Relaxed structures from a DFT study of PH3 adsorbed on bare Ge(100), with buckled dimers (p(2×2))

They can include metastable forms and reference structures, such as a clean host or a free molecule. Learned potentials proposed many of the starting structures, and made any amorphous part.

A slab (Ge56H19P), relaxed in r2SCAN+rVV10 with the first 32 atoms held:
76
Lattice="11.3135 0 0 0 11.3135 0 0 0 27" pbc="T T F"
H 3.683 0.842 5.007
H 9.322 0.855 5
H 4.815 1.974 5.007
H 10.459 1.992 5
H 0.855 3.665 5
H 6.498 3.683 5.007
H 1.992 4.802 5
H 7.63 4.815 5.007
H 3.665 6.511 5
H 9.34 6.498 5.007
H 4.802 7.649 5
H 10.472 7.63 5.007
H 0.842 9.34 5.007
H 6.511 9.322 5
H 1.974 10.472 5.007
H 7.649 10.459 5
Ge 2.828 0 5.938
Ge 8.485 0 5.938
Ge 0 2.828 5.938
Ge 5.657 2.828 5.938
Ge 2.828 5.657 5.938
Ge 8.485 5.657 5.938
Ge 0 8.485 5.938
Ge 5.657 8.485 5.938
Ge 1.414 1.414 7.353
Ge 7.071 1.414 7.353
Ge 4.243 4.243 7.353
Ge 9.899 4.243 7.353
Ge 1.414 7.071 7.353
Ge 7.071 7.071 7.353
Ge 4.243 9.899 7.353
Ge 9.899 9.899 7.353
Ge 11.304 0.014 8.756
Ge 8.527 2.786 8.763
Ge 2.786 2.871 8.759
Ge 0.009 5.648 8.76
Ge 5.643 5.666 8.756
Ge 2.871 8.443 8.763
Ge 8.443 8.527 8.76
Ge 5.668 11.302 8.762
Ge 4.223 1.434 10.081
Ge 7.084 4.225 10.077
Ge 9.878 7.092 10.082
Ge 1.431 9.886 10.077
Ge 9.919 1.389 10.264
Ge 1.396 4.261 10.26
Ge 4.268 7.051 10.264
Ge 7.053 9.917 10.265
Ge 5.661 2.821 11.467
Ge 8.485 5.64 11.453
Ge 0.016 8.484 11.452
Ge 2.836 11.309 11.467
Ge 0.005 2.822 11.717
Ge 2.834 5.652 11.717
Ge 5.675 8.471 11.728
Ge 8.499 11.295 11.728
Ge 9.736 4.223 13.007
Ge 1.433 7.234 13.007
Ge 1.569 1.435 13.059
Ge 7.112 1.558 13.059
Ge 4.221 4.088 13.059
Ge 7.255 7.091 13.066
Ge 9.879 9.715 13.066
Ge 4.098 9.859 13.059
Ge 6.369 4.954 13.829
Ge 0.704 10.601 13.828
Ge 4.972 0.684 13.856
Ge 10.702 6.269 14.011
Ge 8.063 3.274 14.641
Ge 2.382 8.907 14.641
Ge 3.276 2.38 14.656
Ge 8.94 8.03 14.716
H 1.255 4.397 15.897
P 0.262 5.392 16.053
H 10.68 4.748 16.929
H 0.908 6.285 16.93

A slab (Ge56H19P), relaxed in r2SCAN+rVV10 with the first 32 atoms held:
76
Lattice="11.3135 0 0 0 11.3135 0 0 0 27" pbc="T T F"
H 3.683 0.842 5.007
H 9.322 0.855 5
H 4.815 1.974 5.007
H 10.459 1.992 5
H 0.855 3.665 5
H 6.498 3.683 5.007
H 1.992 4.802 5
H 7.63 4.815 5.007
H 3.665 6.511 5
H 9.34 6.498 5.007
H 4.802 7.649 5
H 10.472 7.63 5.007
H 0.842 9.34 5.007
H 6.511 9.322 5
H 1.974 10.472 5.007
H 7.649 10.459 5
Ge 2.828 0 5.938
Ge 8.485 0 5.938
Ge 0 2.828 5.938
Ge 5.657 2.828 5.938
Ge 2.828 5.657 5.938
Ge 8.485 5.657 5.938
Ge 0 8.485 5.938
Ge 5.657 8.485 5.938
Ge 1.414 1.414 7.353
Ge 7.071 1.414 7.353
Ge 4.243 4.243 7.353
Ge 9.899 4.243 7.353
Ge 1.414 7.071 7.353
Ge 7.071 7.071 7.353
Ge 4.243 9.899 7.353
Ge 9.899 9.899 7.353
Ge 11.304 0.009 8.76
Ge 8.527 2.786 8.759
Ge 2.787 2.871 8.762
Ge 0.009 5.643 8.756
Ge 5.646 5.668 8.762
Ge 2.87 8.444 8.76
Ge 8.442 8.527 8.763
Ge 5.671 11.304 8.756
Ge 4.229 1.431 10.076
Ge 7.091 4.223 10.081
Ge 9.882 7.084 10.076
Ge 1.435 9.879 10.083
Ge 9.917 1.396 10.26
Ge 1.394 4.268 10.264
Ge 4.26 7.053 10.264
Ge 7.046 9.92 10.264
Ge 2.828 0.018 11.452
Ge 5.651 2.835 11.466
Ge 8.478 5.661 11.467
Ge 11.296 8.486 11.453
Ge 8.479 0.005 11.717
Ge 11.309 2.834 11.717
Ge 2.814 5.675 11.727
Ge 5.638 8.5 11.727
Ge 1.577 1.433 13.007
Ge 9.881 9.736 13.009
Ge 7.092 1.569 13.057
Ge 4.201 4.098 13.058
Ge 9.745 4.221 13.058
Ge 7.215 7.112 13.058
Ge 1.435 7.255 13.065
Ge 4.059 9.879 13.065
Ge 4.944 0.703 13.828
Ge 10.611 6.369 13.828
Ge 6.341 4.972 13.853
Ge 0.612 10.702 14.012
Ge 3.249 2.383 14.641
Ge 8.931 8.063 14.641
Ge 8.036 3.278 14.654
Ge 2.373 8.941 14.714
H 10.068 1.256 15.909
P 11.06 0.261 16.059
H 0.646 0.905 16.932
H 10.418 10.679 16.938

A slab (Ge56H19P), relaxed in r2SCAN+rVV10 with the first 32 atoms held:
76
Lattice="11.3135 0 0 0 11.3135 0 0 0 27" pbc="T T F"
H 3.683 0.842 5.007
H 9.322 0.855 5
H 4.815 1.974 5.007
H 10.459 1.992 5
H 0.855 3.665 5
H 6.498 3.683 5.007
H 1.992 4.802 5
H 7.63 4.815 5.007
H 3.665 6.511 5
H 9.34 6.498 5.007
H 4.802 7.649 5
H 10.472 7.63 5.007
H 0.842 9.34 5.007
H 6.511 9.322 5
H 1.974 10.472 5.007
H 7.649 10.459 5
Ge 2.828 0 5.938
Ge 8.485 0 5.938
Ge 0 2.828 5.938
Ge 5.657 2.828 5.938
Ge 2.828 5.657 5.938
Ge 8.485 5.657 5.938
Ge 0 8.485 5.938
Ge 5.657 8.485 5.938
Ge 1.414 1.414 7.353
Ge 7.071 1.414 7.353
Ge 4.243 4.243 7.353
Ge 9.899 4.243 7.353
Ge 1.414 7.071 7.353
Ge 7.071 7.071 7.353
Ge 4.243 9.899 7.353
Ge 9.899 9.899 7.353
Ge 11.302 0.011 8.761
Ge 8.527 2.787 8.76
Ge 2.785 2.87 8.762
Ge 0.014 5.647 8.756
Ge 5.648 5.666 8.761
Ge 2.871 8.443 8.759
Ge 8.443 8.528 8.763
Ge 5.666 11.299 8.756
Ge 4.224 1.426 10.076
Ge 7.091 4.221 10.082
Ge 9.886 7.087 10.077
Ge 1.433 9.879 10.081
Ge 9.917 1.396 10.264
Ge 1.389 4.263 10.264
Ge 4.261 7.053 10.26
Ge 7.051 9.925 10.264
Ge 2.82 0.003 11.467
Ge 5.64 2.828 11.452
Ge 8.484 5.673 11.453
Ge 11.309 8.492 11.467
Ge 8.471 0.018 11.728
Ge 11.295 2.843 11.727
Ge 2.822 5.662 11.717
Ge 5.652 8.491 11.717
Ge 4.224 4.08 13.006
Ge 7.234 7.09 13.008
Ge 1.558 1.456 13.059
Ge 7.091 1.598 13.066
Ge 9.715 4.222 13.066
Ge 1.435 7.225 13.059
Ge 9.859 9.755 13.059
Ge 4.088 9.878 13.059
Ge 4.954 0.713 13.828
Ge 10.601 6.36 13.828
Ge 0.685 10.63 13.856
Ge 6.269 5.044 14.011
Ge 3.275 2.407 14.64
Ge 8.907 8.039 14.642
Ge 8.03 3.283 14.716
Ge 2.38 8.933 14.656
H 4.392 6.899 15.903
P 5.386 5.905 16.055
H 4.736 5 16.917
H 6.273 6.542 16.944

A slab (Ge56H19P), relaxed in r2SCAN+rVV10 with the first 32 atoms held:
76
Lattice="11.3135 0 0 0 11.3135 0 0 0 27" pbc="T T F"
H 3.683 0.842 5.007
H 9.322 0.855 5
H 4.815 1.974 5.007
H 10.459 1.992 5
H 0.855 3.665 5
H 6.498 3.683 5.007
H 1.992 4.802 5
H 7.63 4.815 5.007
H 3.665 6.511 5
H 9.34 6.498 5.007
H 4.802 7.649 5
H 10.472 7.63 5.007
H 0.842 9.34 5.007
H 6.511 9.322 5
H 1.974 10.472 5.007
H 7.649 10.459 5
Ge 2.828 0 5.938
Ge 8.485 0 5.938
Ge 0 2.828 5.938
Ge 5.657 2.828 5.938
Ge 2.828 5.657 5.938
Ge 8.485 5.657 5.938
Ge 0 8.485 5.938
Ge 5.657 8.485 5.938
Ge 1.414 1.414 7.353
Ge 7.071 1.414 7.353
Ge 4.243 4.243 7.353
Ge 9.899 4.243 7.353
Ge 1.414 7.071 7.353
Ge 7.071 7.071 7.353
Ge 4.243 9.899 7.353
Ge 9.899 9.899 7.353
Ge 11.299 0.009 8.756
Ge 8.528 2.786 8.763
Ge 2.787 2.87 8.76
Ge 0.011 5.645 8.762
Ge 5.648 5.67 8.756
Ge 2.87 8.442 8.763
Ge 8.443 8.527 8.759
Ge 5.666 11.304 8.761
Ge 4.222 1.435 10.082
Ge 7.088 4.229 10.077
Ge 9.88 7.09 10.081
Ge 1.427 9.881 10.077
Ge 9.925 1.393 10.265
Ge 1.397 4.26 10.265
Ge 4.263 7.045 10.264
Ge 7.053 9.917 10.261
Ge 5.674 2.827 11.453
Ge 8.493 5.652 11.467
Ge 0.005 8.477 11.467
Ge 2.829 11.296 11.452
Ge 0.019 2.813 11.728
Ge 2.843 5.637 11.727
Ge 5.662 8.478 11.717
Ge 8.492 11.308 11.718
Ge 7.09 1.576 13.008
Ge 4.08 9.88 13.006
Ge 1.599 1.434 13.066
Ge 4.223 4.057 13.066
Ge 9.755 4.201 13.059
Ge 7.226 7.091 13.059
Ge 1.455 7.213 13.059
Ge 9.879 9.744 13.059
Ge 6.361 4.943 13.828
Ge 0.713 10.609 13.828
Ge 10.63 6.34 13.858
Ge 5.045 0.61 14.011
Ge 8.039 3.249 14.642
Ge 2.408 8.93 14.64
Ge 3.284 2.372 14.716
Ge 8.934 8.036 14.656
H 6.915 10.062 15.907
P 5.912 11.049 16.056
H 6.542 0.632 16.942
H 5.015 10.393 16.922

A slab (Ge56H19P), relaxed in r2SCAN+rVV10 with the first 32 atoms held:
76
Lattice="11.3135 0 0 0 11.3135 0 0 0 27" pbc="T T F"
H 3.683 0.842 5.007
H 9.322 0.855 5
H 4.815 1.974 5.007
H 10.459 1.992 5
H 0.855 3.665 5
H 6.498 3.683 5.007
H 1.992 4.802 5
H 7.63 4.815 5.007
H 3.665 6.511 5
H 9.34 6.498 5.007
H 4.802 7.649 5
H 10.472 7.63 5.007
H 0.842 9.34 5.007
H 6.511 9.322 5
H 1.974 10.472 5.007
H 7.649 10.459 5
Ge 2.828 0 5.938
Ge 8.485 0 5.938
Ge 0 2.828 5.938
Ge 5.657 2.828 5.938
Ge 2.828 5.657 5.938
Ge 8.485 5.657 5.938
Ge 0 8.485 5.938
Ge 5.657 8.485 5.938
Ge 1.414 1.414 7.353
Ge 7.071 1.414 7.353
Ge 4.243 4.243 7.353
Ge 9.899 4.243 7.353
Ge 1.414 7.071 7.353
Ge 7.071 7.071 7.353
Ge 4.243 9.899 7.353
Ge 9.899 9.899 7.353
Ge 11.306 0.009 8.758
Ge 8.531 2.783 8.762
Ge 2.785 2.873 8.758
Ge 0.009 5.648 8.761
Ge 5.647 5.664 8.758
Ge 2.874 8.439 8.762
Ge 8.439 8.531 8.757
Ge 5.665 11.305 8.762
Ge 4.22 1.437 10.082
Ge 7.089 4.219 10.078
Ge 9.875 7.096 10.074
Ge 1.438 9.881 10.078
Ge 9.922 1.388 10.264
Ge 1.395 4.261 10.261
Ge 4.268 7.048 10.265
Ge 7.05 9.92 10.265
Ge 5.658 2.825 11.471
Ge 8.484 5.655 11.454
Ge 0.002 8.486 11.455
Ge 2.832 11.312 11.471
Ge 0.005 2.823 11.719
Ge 2.833 5.651 11.719
Ge 5.666 8.478 11.725
Ge 8.492 11.304 11.725
Ge 9.74 4.217 13.023
Ge 1.439 7.229 13.024
Ge 1.567 1.44 13.065
Ge 7.109 1.562 13.061
Ge 4.215 4.088 13.066
Ge 7.239 7.097 13.063
Ge 9.871 9.73 13.064
Ge 4.095 9.861 13.061
Ge 4.971 0.685 13.848
Ge 6.362 4.957 13.837
Ge 0.698 10.606 13.836
Ge 10.651 6.318 13.886
Ge 3.28 2.376 14.671
Ge 8.062 3.274 14.656
Ge 8.93 8.038 14.699
Ge 2.382 8.909 14.656
H 0.272 3.916 15.687
H 1.736 5.382 15.686
H 11.092 5.874 16.216
P 0.759 4.894 16.592
